Relaxed structures from a DFT study of the I2 stacking fault on (0001) in a random wurtzite Ga0.833In0.167N alloy

They can include metastable forms and reference structures, such as a clean host or a free molecule. Learned potentials proposed many of the starting structures, and made any amorphous part.

The alloy (Ga60In12N72), relaxed in r2SCAN:
144
Lattice="9.7315 -5.6185 0 0 11.2369 0 1.6219 -0.9364 15.8241" pbc="T T T"
In 6.495 -1.934 0.283
In 4.828 0.932 0.334
Ga 8.22 0.982 0.275
Ga 0.075 3.753 0.343
Ga 6.504 3.808 0.301
Ga 9.736 3.758 0.333
Ga 4.838 6.526 0.32
Ga 1.642 6.567 0.338
Ga 3.177 9.327 0.321
Ga 1.557 0.92 0.377
Ga 3.213 3.798 0.353
Ga 8.097 6.515 0.373
N 8.268 0.999 2.207
N 8.094 -4.65 2.338
N 9.898 -1.947 2.292
N 1.584 0.895 2.331
N 3.275 3.764 2.313
N 9.708 3.766 2.297
N 6.481 3.921 2.261
N 1.652 6.555 2.313
N 4.836 6.587 2.285
N 3.185 9.345 2.306
N 6.371 -1.946 2.399
N 4.736 0.849 2.454
Ga 3.166 1.886 2.93
Ga 9.794 1.911 2.945
Ga 4.854 4.75 2.932
Ga 9.738 -3.768 2.968
Ga 4.796 -1.006 3.005
In 8.153 -0.96 3.005
In 6.512 1.906 2.964
Ga 1.68 4.693 2.967
Ga 8.115 4.727 2.958
Ga 3.24 7.498 2.959
Ga 6.449 7.452 2.99
Ga 1.58 10.284 2.951
N 3.114 1.945 4.849
N 4.958 -1.036 4.944
N 9.746 1.876 4.923
N 1.639 4.706 4.935
N 8.084 4.697 4.93
N 4.869 4.837 4.888
N 3.236 7.513 4.939
N 6.483 7.479 4.948
N 1.471 10.23 4.903
N 9.699 -3.739 4.954
N 8.161 -0.959 5.148
N 6.637 1.783 5.095
Ga 8.075 -2.849 5.621
In 3.212 -0.023 5.628
Ga 9.788 0.032 5.59
Ga 1.583 2.837 5.568
In 4.866 2.84 5.634
Ga 8.174 2.853 5.607
Ga 6.492 5.645 5.592
Ga 9.688 5.633 5.595
Ga 3.242 5.656 5.588
Ga 1.611 8.414 5.581
Ga 4.873 8.379 5.616
Ga 6.5 -0.078 5.658
N 9.892 0.09 7.523
N 1.768 2.731 7.52
N 1.647 8.463 7.548
N 9.739 -5.565 7.577
N 7.96 -2.903 7.566
N 6.326 -0.108 7.6
N 8.135 3.011 7.563
N 3.28 5.606 7.564
N 6.462 5.627 7.561
N 4.823 8.386 7.588
N 3.235 -0.018 7.766
N 4.885 2.79 7.766
In 9.733 -1.92 8.207
In 8.072 0.972 8.169
Ga 6.477 3.809 8.248
Ga 9.795 3.81 8.207
Ga 4.866 6.541 8.235
Ga 8.073 6.517 8.243
Ga 1.717 6.613 8.212
Ga 6.415 -1.939 8.268
Ga 1.629 0.936 8.276
Ga 4.841 0.917 8.347
Ga 3.26 3.755 8.261
Ga 3.251 9.337 8.262
N 3.29 -1.887 10.214
N 6.486 -1.923 10.249
N 3.202 3.782 10.222
N 6.366 3.849 10.185
N 9.879 3.807 10.155
N 8.09 6.516 10.215
N 1.763 6.644 10.167
N 4.874 6.568 10.207
N 9.723 -2.044 10.323
N 1.632 0.943 10.254
N 4.864 0.943 10.316
N 7.997 0.871 10.269
Ga 9.733 -5.612 10.839
Ga 3.239 -0.04 10.832
Ga 4.827 2.863 10.847
Ga 8.092 -2.879 10.917
Ga 6.468 -0.063 10.909
In 9.79 -0.014 10.921
Ga 1.652 2.794 10.899
In 8.104 2.875 10.911
Ga 3.283 5.645 10.873
Ga 6.453 5.651 10.88
Ga 4.861 8.406 10.875
Ga 1.688 8.464 10.874
N 3.225 -0.165 12.758
N 1.656 2.944 12.841
N 4.856 2.979 12.802
N 9.588 5.509 12.78
N 6.452 5.63 12.848
N 3.248 5.675 12.846
N 4.858 8.394 12.838
N 8.141 -2.86 12.905
N 6.635 -0.092 12.868
N 1.603 8.417 12.852
N 9.776 0.026 13.043
N 8.081 2.803 13.039
Ga 6.483 -1.943 13.467
Ga 9.761 -1.855 13.533
In 1.572 0.918 13.512
In 4.868 0.956 13.469
Ga 9.727 3.719 13.546
Ga 3.252 3.837 13.512
Ga 6.466 3.791 13.545
Ga 8.074 6.485 13.487
Ga 1.666 6.587 13.548
Ga 4.862 6.558 13.515
Ga 3.242 9.303 13.508
Ga 8.153 0.931 13.578
N 6.341 -1.97 15.39
N 8.106 6.352 15.436
N 9.872 -1.819 15.49
N 8.228 1.004 15.531
N 6.457 3.731 15.507
N 3.258 3.791 15.487
N 9.769 3.751 15.508
N 4.863 6.537 15.49
N 1.706 6.605 15.5
N 3.221 9.373 15.49
N 11.307 -4.681 15.64
N 4.688 1.03 15.592

The alloy (Ga60In12N72), relaxed in r2SCAN:
144
Lattice="9.7315 -5.6185 0 0 11.2369 0 -1.6219 -0.9364 15.828" pbc="T T T"
In 6.489 -1.938 0.301
In 4.833 0.926 0.325
Ga 8.215 0.991 0.278
Ga 0.076 3.761 0.32
Ga 6.496 3.803 0.286
Ga 4.838 6.515 0.329
Ga 1.641 6.574 0.324
Ga 3.192 9.324 0.31
Ga 0.011 9.381 0.34
Ga 1.573 0.922 0.385
Ga 3.21 3.789 0.371
Ga 8.09 6.508 0.36
N 8.257 1.022 2.215
N 6.463 3.916 2.233
N 8.081 -4.664 2.319
N 3.219 -1.901 2.284
N 1.614 0.902 2.35
N 0.169 3.69 2.257
N 3.264 3.741 2.346
N 1.646 6.575 2.289
N 4.838 6.562 2.303
N -0.004 9.4 2.316
N 6.364 -1.953 2.426
N 4.754 0.831 2.433
Ga 1.636 -0.959 2.94
Ga -0.003 1.858 2.892
Ga 1.668 4.722 2.946
Ga 8.09 4.709 2.938
Ga 3.241 7.494 2.942
Ga 6.449 -3.796 3.006
Ga 4.797 -0.999 3.039
In 8.158 -0.953 2.98
Ga 3.214 1.856 2.987
In 6.492 1.922 2.975
Ga 4.847 4.722 2.955
Ga 0.061 7.538 2.955
N -0.121 1.933 4.819
N 1.732 -1.023 4.885
N 3.357 1.805 4.948
N 7.958 4.603 4.894
N 4.835 4.702 4.93
N 1.619 4.853 4.897
N -0.006 7.521 4.94
N 3.247 7.498 4.911
N 6.459 -3.762 4.98
N 4.895 -0.968 5.015
N 8.127 -0.922 5.109
N 6.489 1.872 5.107
Ga 4.835 -2.836 5.595
Ga 8.082 -2.818 5.601
Ga 3.264 -0.052 5.589
In -0.018 -0.036 5.605
Ga 6.505 0.002 5.64
In 1.62 2.847 5.61
Ga 8.107 2.8 5.622
Ga 4.879 2.857 5.61
Ga 6.443 5.615 5.607
Ga 0.008 5.673 5.632
Ga 3.248 5.667 5.581
Ga 1.642 8.397 5.591
N 4.721 -2.892 7.543
N 8.268 -2.914 7.544
N 3.089 -0.091 7.543
N 6.621 0.066 7.572
N 8.141 2.845 7.58
N 4.86 3.015 7.565
N 0.043 5.616 7.597
N 3.218 5.643 7.554
N 6.497 5.661 7.586
N 1.587 8.399 7.569
N -0.001 -0.026 7.748
N 1.641 2.795 7.747
Ga 3.178 -1.922 8.243
In 6.5 -1.945 8.224
In 4.816 0.98 8.183
Ga 8.193 0.987 8.225
Ga 3.22 3.825 8.247
Ga 6.538 3.801 8.21
Ga 4.831 6.524 8.234
Ga 1.629 6.559 8.241
Ga 8.125 -4.704 8.285
Ga 1.601 0.92 8.324
Ga 0.019 3.754 8.266
Ga 0.016 9.337 8.267
N 3.243 -1.916 10.231
N 8.247 1.025 10.177
N -0.043 3.781 10.226
N 6.626 3.804 10.159
N 3.114 3.856 10.183
N 4.845 6.519 10.209
N 1.632 6.576 10.211
N 0.048 9.351 10.217
N 8.121 -4.683 10.261
N 6.48 -2.051 10.336
N 1.62 0.943 10.298
N 4.746 0.876 10.279
Ga -0.001 -0.04 10.834
Ga 1.581 2.862 10.845
Ga 6.486 5.624 10.841
Ga 4.845 -2.879 10.915
Ga 8.142 -2.83 10.908
Ga 3.218 -0.062 10.908
In 6.54 -0.017 10.919
Ga 8.173 2.846 10.875
In 4.85 2.88 10.915
Ga 0.039 5.647 10.874
Ga 3.208 5.655 10.88
Ga 1.621 8.412 10.875
N -0.014 -0.165 12.761
N 1.613 2.977 12.798
N 6.344 5.51 12.784
N 3.209 5.629 12.848
N 0.005 5.676 12.848
N 1.617 8.396 12.837
N 4.896 -2.861 12.901
N 8.144 -2.677 12.851
N 3.388 -0.093 12.865
N 8.093 2.802 12.854
N 6.532 0.025 13.041
N 4.835 2.804 13.042
In 8.062 -4.705 13.518
Ga 3.243 -1.944 13.465
Ga 6.512 -1.854 13.535
In 1.627 0.958 13.474
Ga 8.152 0.97 13.547
Ga 6.484 3.717 13.547
Ga 0.012 3.837 13.512
Ga 3.217 3.792 13.548
Ga 4.828 6.487 13.491
Ga 1.622 6.558 13.514
Ga 0.001 9.304 13.512
Ga 4.909 0.93 13.573
N 3.107 -1.972 15.383
N 4.856 6.353 15.44
N 6.618 -1.816 15.495
N 4.982 1.002 15.523
N 3.204 3.727 15.51
N 6.527 3.744 15.508
N 0.022 3.793 15.487
N 1.626 6.534 15.488
N -1.541 6.61 15.5
N -0.015 9.374 15.498
N 8.068 -4.687 15.65
N 1.45 1.031 15.594

The alloy (Ga60In12N72), relaxed in r2SCAN:
144
Lattice="9.7315 -5.6185 0 0 11.2369 0 0 1.8728 15.8283" pbc="T T T"
In 6.485 -1.934 0.295
In 4.837 0.933 0.32
Ga 8.218 0.987 0.282
Ga 0.063 3.749 0.323
Ga 6.513 3.799 0.29
Ga 4.839 6.513 0.332
Ga 1.644 6.573 0.321
Ga 3.181 9.337 0.308
Ga 0.016 9.383 0.341
Ga 1.563 0.925 0.387
Ga 3.215 3.787 0.364
Ga 8.09 6.51 0.36
N 8.265 1.013 2.22
N 6.504 3.906 2.239
N 0.138 3.665 2.262
N 3.273 3.742 2.338
N 1.658 6.568 2.284
N 4.834 6.554 2.313
N 8.074 6.576 2.318
N 0.007 9.398 2.315
N 3.192 9.364 2.281
N 6.346 -1.944 2.417
N 4.76 0.849 2.427
N 1.596 0.913 2.352
Ga 9.708 -3.776 2.939
Ga 1.652 4.698 2.905
Ga 4.88 4.696 2.941
Ga 0.078 7.532 2.943
Ga 3.243 7.521 2.927
Ga 4.777 -0.984 3.023
In 8.14 -0.956 2.998
Ga 3.205 1.86 2.971
In 6.506 1.915 2.994
Ga 8.124 4.722 2.95
Ga 6.443 7.452 2.997
Ga 1.614 10.304 2.975
N 1.51 4.753 4.825
N 9.566 -3.808 4.9
N 3.329 1.802 4.916
N 5.002 4.593 4.909
N 8.115 4.675 4.924
N 0.028 7.512 4.922
N 3.249 7.651 4.884
N 1.608 10.326 4.949
N 4.847 -0.937 4.978
N 6.452 7.495 4.96
N 8.085 -0.922 5.136
N 6.538 1.856 5.141
Ga 8.054 -2.814 5.645
Ga 3.24 -0.023 5.614
Ga 9.729 0.035 5.6
In 1.58 2.79 5.623
Ga 4.874 2.757 5.612
Ga 8.173 2.831 5.587
In 3.272 5.645 5.598
Ga 6.527 5.638 5.575
Ga 9.707 5.606 5.578
Ga 1.626 8.468 5.589
Ga 4.865 8.461 5.605
Ga 6.435 -0.022 5.662
N 8.279 2.886 7.52
N 0.171 5.539 7.544
N 6.497 5.796 7.538
N 0.017 11.267 7.547
N 8.111 -2.772 7.615
N 6.326 -0.082 7.599
N 3.194 -0.029 7.587
N 4.702 2.719 7.563
N 1.665 8.415 7.564
N 4.84 8.438 7.571
N 3.274 5.598 7.737
N 1.61 2.79 7.761
In 8.122 0.879 8.211
In 6.456 3.765 8.166
Ga 4.857 6.614 8.242
Ga 8.158 6.6 8.21
Ga 0.098 9.417 8.21
Ga 3.246 9.36 8.236
Ga 6.446 -1.908 8.258
Ga 1.619 0.911 8.262
Ga 4.782 0.889 8.268
Ga 0.008 3.74 8.287
Ga 3.219 3.731 8.333
Ga 1.657 6.566 8.265
N 6.465 -1.91 10.226
N 1.663 0.923 10.213
N 4.858 0.895 10.248
N 1.586 6.592 10.226
N 8.248 6.608 10.158
N 4.743 6.657 10.181
N 3.252 9.382 10.208
N 0.143 9.452 10.166
N 8.103 0.764 10.326
N 6.375 3.677 10.265
N 0.009 3.751 10.262
N 3.241 3.755 10.304
Ga 8.108 -2.806 10.841
Ga 1.619 2.77 10.83
Ga 3.207 5.672 10.85
Ga 6.468 -0.066 10.915
Ga 3.236 -0.019 10.876
Ga 4.842 2.75 10.909
In 8.169 2.794 10.919
Ga 0.033 5.603 10.904
In 6.475 5.68 10.915
Ga 1.663 8.456 10.876
Ga 4.829 8.458 10.881
Ga 0.063 11.271 10.875
N 7.965 -2.92 12.784
N 3.236 -0.033 12.838
N 1.607 2.644 12.756
N 0.034 5.752 12.847
N 3.236 5.787 12.804
N 6.519 -0.051 12.902
N 5.013 2.719 12.866
N 9.714 5.608 12.852
N 4.83 8.436 12.85
N 1.627 8.484 12.851
N 8.156 2.834 13.04
N 6.459 5.612 13.041
Ga 6.449 -1.942 13.49
In 9.683 -1.895 13.511
Ga 1.62 0.878 13.509
Ga 4.863 0.867 13.463
Ga 8.135 0.955 13.535
In 3.247 3.765 13.473
Ga 8.108 6.526 13.546
Ga 1.633 6.645 13.516
Ga 3.245 9.368 13.517
Ga 6.534 3.739 13.574
Ga 4.843 6.599 13.552
Ga 0.043 9.397 13.55
N 4.723 0.842 15.381
N 6.477 9.163 15.441
N 1.601 0.953 15.491
N 8.239 0.993 15.493
N 6.612 3.811 15.523
N 4.835 6.533 15.516
N 1.639 6.597 15.494
N 8.154 6.555 15.507
N 3.251 9.348 15.493
N 0.082 9.419 15.503
N 9.686 -1.88 15.639
N 3.069 3.837 15.594

The alloy (Ga60In12N72), relaxed in r2SCAN:
144
Lattice="9.7315 -5.6185 0 0 11.2369 0 -1.6219 0.9364 15.8254" pbc="T T T"
In 6.493 -1.937 0.294
In 4.843 0.924 0.314
Ga 8.216 0.985 0.274
Ga 0.067 3.755 0.323
Ga 6.514 3.804 0.292
Ga 4.84 6.519 0.321
Ga 1.643 6.57 0.328
Ga 3.187 9.319 0.31
Ga 0.013 9.378 0.33
Ga 1.563 0.918 0.393
Ga 3.213 3.797 0.376
Ga 8.098 6.511 0.363
N 8.254 1.01 2.209
N 6.508 3.919 2.244
N 8.097 -4.654 2.324
N 0.14 3.681 2.258
N 1.648 6.564 2.298
N 4.841 6.568 2.289
N 3.205 9.321 2.286
N 0.003 9.389 2.296
N 6.363 -1.955 2.416
N 4.765 0.825 2.422
N 1.594 0.894 2.362
N 3.269 3.762 2.358
Ga -0.007 1.872 2.946
Ga 3.211 1.854 2.938
Ga 1.629 4.708 2.943
Ga 4.892 4.734 2.938
Ga 0.057 7.532 2.941
Ga 4.784 -1.016 3.018
In 8.141 -0.949 3.009
In 6.501 1.921 2.981
Ga 8.141 4.728 2.951
Ga 6.453 7.44 2.992
Ga 3.245 7.478 2.961
Ga 1.624 10.259 2.954
N 3.346 1.814 4.857
N -0.124 1.975 4.906
N 8.167 4.706 4.919
N 1.447 4.777 4.888
N 5.02 4.758 4.897
N 3.251 7.446 4.943
N -0.021 7.509 4.913
N 6.478 7.468 4.948
N 1.642 10.136 4.903
N 4.85 -1.008 4.974
N 8.048 -0.899 5.144
N 6.504 1.888 5.122
In 3.226 3.807 5.546
Ga 8.093 -4.669 5.583
Ga 6.459 -1.934 5.611
In 1.595 0.908 5.618
Ga 4.872 0.868 5.557
Ga 6.567 3.792 5.597
Ga 1.582 6.598 5.575
Ga 4.883 6.563 5.605
Ga 0.007 9.346 5.575
Ga 3.249 9.299 5.619
Ga 8.139 0.98 5.656
Ga -0.059 3.786 5.655
N 4.723 0.83 7.485
N 6.631 3.838 7.547
N 1.601 6.603 7.546
N 0.058 9.41 7.545
N 8.157 -4.678 7.556
N 6.473 -2.083 7.554
N 8.237 1.041 7.596
N -0.022 3.762 7.631
N 4.854 6.516 7.584
N 3.238 9.33 7.594
N 3.073 3.852 7.669
N 1.614 0.96 7.759
Ga 8.123 -2.848 8.242
In 6.51 -0.065 8.202
In 4.855 2.827 8.175
Ga 8.204 2.884 8.22
Ga 0.033 5.648 8.242
Ga 3.184 5.691 8.227
Ga 6.538 5.665 8.203
Ga 1.617 8.441 8.225
Ga 4.836 8.37 8.246
Ga 3.206 -0.054 8.282
Ga 1.572 2.836 8.332
Ga 0 11.236 8.254
N 8.128 -2.82 10.229
N 0.027 -0.004 10.208
N 8.242 2.903 10.174
N -0.024 5.651 10.209
N 3.098 5.733 10.17
N 6.614 5.679 10.153
N 4.843 8.392 10.218
N 1.62 8.454 10.199
N 6.487 -0.178 10.322
N 3.253 -0.049 10.259
N 4.759 2.738 10.277
N 1.606 2.83 10.307
Ga 6.488 -3.739 10.834
Ga -0.003 1.835 10.843
Ga 4.855 -1.007 10.922
Ga 8.152 -0.962 10.882
Ga 3.216 1.817 10.904
In 6.548 1.849 10.927
Ga 1.58 4.739 10.864
Ga 8.162 4.723 10.876
In 4.836 4.751 10.899
Ga 0.036 7.52 10.868
Ga 3.199 7.531 10.875
Ga 1.61 10.29 10.868
N 8.147 -0.805 12.831
N -0.014 1.71 12.765
N 1.614 4.851 12.812
N 6.346 7.386 12.777
N 0.002 7.546 12.843
N 3.207 7.502 12.845
N 1.611 10.269 12.831
N 4.9 -0.988 12.904
N 3.384 1.785 12.865
N 8.09 4.674 12.853
N 6.533 1.897 13.044
N 4.833 4.68 13.03
In 8.06 -2.828 13.513
Ga 3.241 -0.071 13.458
Ga 6.517 0.016 13.529
In 1.624 2.831 13.486
Ga 8.152 2.842 13.546
Ga 6.482 5.593 13.539
Ga 0.009 5.71 13.513
Ga 1.618 8.431 13.508
Ga 4.829 8.359 13.486
Ga -0.002 11.178 13.51
Ga 4.909 2.807 13.566
Ga 3.222 5.666 13.551
N 3.103 -0.105 15.378
N 4.862 8.224 15.435
N -0.014 0.011 15.494
N 6.621 0.055 15.485
N 4.989 2.879 15.517
N 3.213 5.597 15.515
N 6.532 5.622 15.5
N 0.018 5.662 15.49
N 1.624 8.404 15.482
N -1.538 8.478 15.498
N 8.07 -2.814 15.64
N 1.449 2.903 15.612

The alloy (Ga60In12N72), relaxed in r2SCAN:
144
Lattice="9.7315 -5.6185 0 0 11.2369 0 0 -1.8728 15.8282" pbc="T T T"
In 6.488 -1.936 0.299
In 4.842 0.928 0.312
Ga 8.217 0.987 0.274
Ga 0.068 3.754 0.322
Ga 6.512 3.802 0.287
Ga 4.84 6.518 0.32
Ga 1.645 6.572 0.324
Ga 3.186 9.323 0.308
Ga 0.013 9.377 0.331
Ga 1.561 0.918 0.394
Ga 3.215 3.796 0.37
Ga 8.096 6.509 0.365
N 8.256 1.014 2.21
N 6.5 3.914 2.237
N 8.091 -4.662 2.328
N 3.202 -1.908 2.285
N 0.146 3.679 2.26
N 3.276 3.762 2.347
N 1.654 6.566 2.293
N 4.841 6.568 2.288
N 0 9.386 2.296
N 6.352 -1.948 2.424
N 4.76 0.839 2.416
N 1.591 0.894 2.363
Ga 9.719 -3.752 2.946
Ga 3.205 1.862 2.936
Ga 1.646 4.708 2.934
Ga 4.893 4.734 2.941
Ga 0.063 7.528 2.941
Ga 6.449 -3.795 2.991
Ga 1.618 -0.977 2.956
Ga 4.772 -0.993 3.02
In 8.142 -0.949 2.995
In 6.499 1.921 2.985
Ga 8.13 4.71 2.95
Ga 3.25 7.487 2.958
N 6.476 -3.76 4.948
N 9.587 -3.656 4.911
N 1.627 -1.102 4.906
N 3.325 1.826 4.854
N 9.728 1.876 4.915
N 8.14 4.659 4.919
N 1.489 4.779 4.875
N 5.025 4.763 4.9
N 3.267 7.47 4.94
N 4.828 -0.957 4.977
N 8.057 -0.907 5.13
N 6.508 1.875 5.124
Ga 8.07 -4.72 5.56
Ga 3.246 -1.915 5.623
Ga 6.432 -1.906 5.572
Ga 9.702 -1.822 5.61
In 1.58 0.906 5.617
Ga 4.852 0.921 5.588
Ga 8.154 0.967 5.645
Ga 9.729 3.712 5.58
In 3.251 3.804 5.582
Ga 6.534 3.762 5.637
Ga 1.616 6.597 5.569
Ga 4.886 6.572 5.61
N 8.103 -4.88 7.515
N 6.342 -1.975 7.497
N 4.685 1.032 7.538
N 1.685 6.597 7.54
N 3.23 -1.855 7.603
N 8.266 1.018 7.585
N 6.485 3.72 7.61
N 0.13 3.828 7.562
N 4.862 6.53 7.588
N 0.041 9.369 7.555
N 3.225 3.794 7.71
N 1.581 0.956 7.76
In 8.125 -2.871 8.197
In 6.459 0.031 8.156
Ga 4.826 2.849 8.235
Ga 8.166 2.851 8.218
Ga 6.462 5.575 8.239
Ga 0.107 5.677 8.216
Ga 1.634 8.435 8.214
Ga 9.721 -5.664 8.271
Ga 4.81 -2.85 8.253
Ga 3.207 0.008 8.29
Ga 1.639 2.841 8.305
Ga 3.246 5.651 8.263
N 4.865 -2.848 10.237
N 4.736 2.898 10.179
N 8.243 2.871 10.164
N 6.466 5.587 10.214
N 0.145 5.706 10.172
N 3.247 5.656 10.228
N 1.663 8.433 10.177
N 8.106 -2.985 10.318
N 6.379 -0.068 10.26
N 0.002 -0.013 10.251
N 3.241 0.009 10.274
N 1.586 2.846 10.257
Ga 1.622 -0.97 10.828
Ga 8.103 4.686 10.848
Ga 6.469 -3.811 10.914
Ga 4.842 -0.992 10.897
In 8.17 -0.956 10.917
Ga 0.031 1.846 10.901
Ga 3.204 1.919 10.862
In 6.474 1.933 10.913
Ga 1.664 4.715 10.89
Ga 4.826 4.712 10.871
Ga 0.068 7.534 10.863
Ga 3.236 7.492 10.871
N 1.611 -1.1 12.753
N 9.718 1.865 12.846
N 0.032 2.001 12.846
N 3.237 2.034 12.811
N 7.965 4.574 12.788
N 4.831 4.689 12.844
N 3.235 7.464 12.834
N 6.518 -3.796 12.899
N 5.01 -1.025 12.859
N 1.628 4.737 12.858
N 8.156 -0.913 13.037
N 6.46 1.866 13.039
In 9.685 -5.643 13.516
Ga 4.864 -2.878 13.459
Ga 8.135 -2.793 13.533
In 3.248 0.016 13.486
Ga 8.109 2.78 13.542
Ga 1.631 2.897 13.515
Ga 4.845 2.853 13.55
Ga 3.245 5.624 13.509
Ga 6.449 5.551 13.489
Ga 0.043 5.652 13.546
Ga 1.622 8.37 13.51
Ga 6.534 -0.006 13.568
N 4.725 -2.91 15.379
N 6.483 5.418 15.44
N 8.24 -2.754 15.491
N 6.612 0.067 15.516
N 4.836 2.789 15.512
N 8.155 2.811 15.503
N 1.64 2.853 15.492
N 3.249 5.598 15.483
N 0.083 5.67 15.498
N 1.606 8.44 15.493
N 9.69 -5.625 15.644
N 3.068 0.093 15.609

The alloy (Ga60In12N72), relaxed in r2SCAN:
144
Lattice="9.7315 -5.6185 0 0 11.2369 0 1.6219 0.9364 15.8306" pbc="T T T"
In 6.487 -1.939 0.29
In 4.839 0.924 0.31
Ga 8.216 0.986 0.273
Ga 0.072 3.753 0.319
Ga 6.511 3.805 0.288
Ga 9.742 3.758 0.333
Ga 4.841 6.522 0.317
Ga 1.642 6.569 0.33
Ga 3.191 9.323 0.305
Ga 1.568 0.919 0.39
Ga 3.211 3.794 0.374
Ga 8.093 6.508 0.359
N 8.252 1.011 2.209
N 6.498 3.925 2.239
N 9.885 -1.946 2.256
N 9.726 3.767 2.303
N 1.647 6.559 2.304
N 4.844 6.579 2.281
N 8.085 6.578 2.322
N 3.215 9.333 2.279
N 6.352 -1.95 2.411
N 4.762 0.832 2.414
N 1.606 0.896 2.359
N 3.27 3.757 2.352
Ga 9.723 -3.764 2.925
Ga 4.878 4.745 2.925
Ga 3.248 7.491 2.941
Ga 1.626 10.258 2.936
Ga 4.79 -0.993 3.033
In 8.143 -0.961 2.976
Ga 3.223 1.859 2.958
In 6.493 1.927 2.968
Ga 9.784 1.906 2.95
Ga 1.643 4.698 2.957
Ga 8.126 4.724 2.96
Ga 6.451 7.453 3.004
N 9.599 -3.696 4.873
N 3.37 1.818 4.888
N 9.701 1.866 4.937
N 8.133 4.687 4.942
N 1.479 4.756 4.913
N 4.986 4.795 4.87
N 3.255 7.479 4.911
N 1.643 10.129 4.876
N 4.868 -0.957 4.998
N 6.477 7.503 4.972
N 8.074 -0.936 5.099
N 6.501 1.907 5.098
Ga 6.471 -1.887 5.646
Ga 9.685 -1.895 5.602
In 1.601 0.896 5.588
Ga 4.905 0.913 5.641
Ga 8.097 0.929 5.617
Ga 9.742 3.724 5.552
In 3.259 3.799 5.618
Ga 6.489 3.802 5.59
Ga 1.614 6.603 5.557
Ga 4.869 6.598 5.587
Ga 8.074 6.553 5.592
Ga 3.265 9.325 5.595
N 9.747 -2.085 7.546
N 7.998 0.853 7.536
N 9.864 3.823 7.514
N 6.311 3.865 7.533
N 1.735 6.649 7.52
N 6.485 -1.904 7.617
N 4.862 0.953 7.624
N 8.104 6.515 7.577
N 4.838 6.605 7.555
N 3.298 9.399 7.557
N 1.671 0.934 7.719
N 3.211 3.775 7.761
Ga 8.092 -2.866 8.237
In 9.766 -0.068 8.212
In 8.071 2.859 8.171
Ga 9.767 5.642 8.232
Ga 6.426 5.682 8.198
Ga 4.864 8.441 8.239
Ga 1.703 8.49 8.194
Ga 3.279 -0.008 8.258
Ga 6.45 -0.041 8.261
Ga 1.632 2.774 8.319
Ga 4.836 2.823 8.288
Ga 3.263 5.672 8.26
N 6.337 5.719 10.145
N 8.091 -2.85 10.214
N 3.293 -0.008 10.213
N 6.492 -0.045 10.245
N 3.206 5.668 10.223
N 9.843 5.663 10.178
N 1.748 8.516 10.156
N 4.862 8.45 10.209
N 9.733 -0.175 10.33
N 7.992 2.749 10.27
N 1.632 2.802 10.288
N 4.862 2.819 10.273
Ga 3.25 1.834 10.844
Ga 4.816 4.734 10.846
Ga 9.726 -3.749 10.853
Ga 4.864 -0.951 10.876
Ga 8.096 -1.009 10.915
Ga 6.461 1.814 10.9
In 9.781 1.857 10.922
Ga 1.661 4.664 10.907
In 8.064 4.75 10.918
Ga 3.274 7.528 10.876
Ga 6.443 7.521 10.864
Ga 1.681 10.338 10.868
N 9.589 -3.856 12.791
N 4.86 -0.971 12.837
N 3.239 1.708 12.766
N 4.857 4.849 12.799
N 3.246 7.549 12.849
N 6.452 7.497 12.839
N 8.144 -0.989 12.9
N 6.632 1.784 12.861
N 1.66 4.815 12.85
N 1.607 10.291 12.85
N 9.776 1.898 13.042
N 8.075 4.678 13.044
Ga 8.071 -2.879 13.486
Ga 3.246 -0.062 13.513
Ga 6.488 -0.071 13.457
Ga 9.759 0.017 13.534
In 1.577 2.786 13.515
In 4.873 2.833 13.484
Ga 9.729 5.588 13.543
Ga 3.256 5.711 13.515
Ga 4.865 8.429 13.511
Ga 8.153 2.804 13.572
Ga 6.461 5.664 13.554
Ga 1.664 8.461 13.55
N 6.348 -0.101 15.374
N 8.104 8.225 15.434
N 3.228 0.009 15.499
N 9.863 0.054 15.493
N 8.231 2.878 15.521
N 6.453 5.598 15.517
N 9.776 5.619 15.504
N 3.264 5.663 15.491
N 4.867 8.404 15.486
N 1.705 8.478 15.503
N 11.313 -2.818 15.646
N 4.693 2.905 15.606
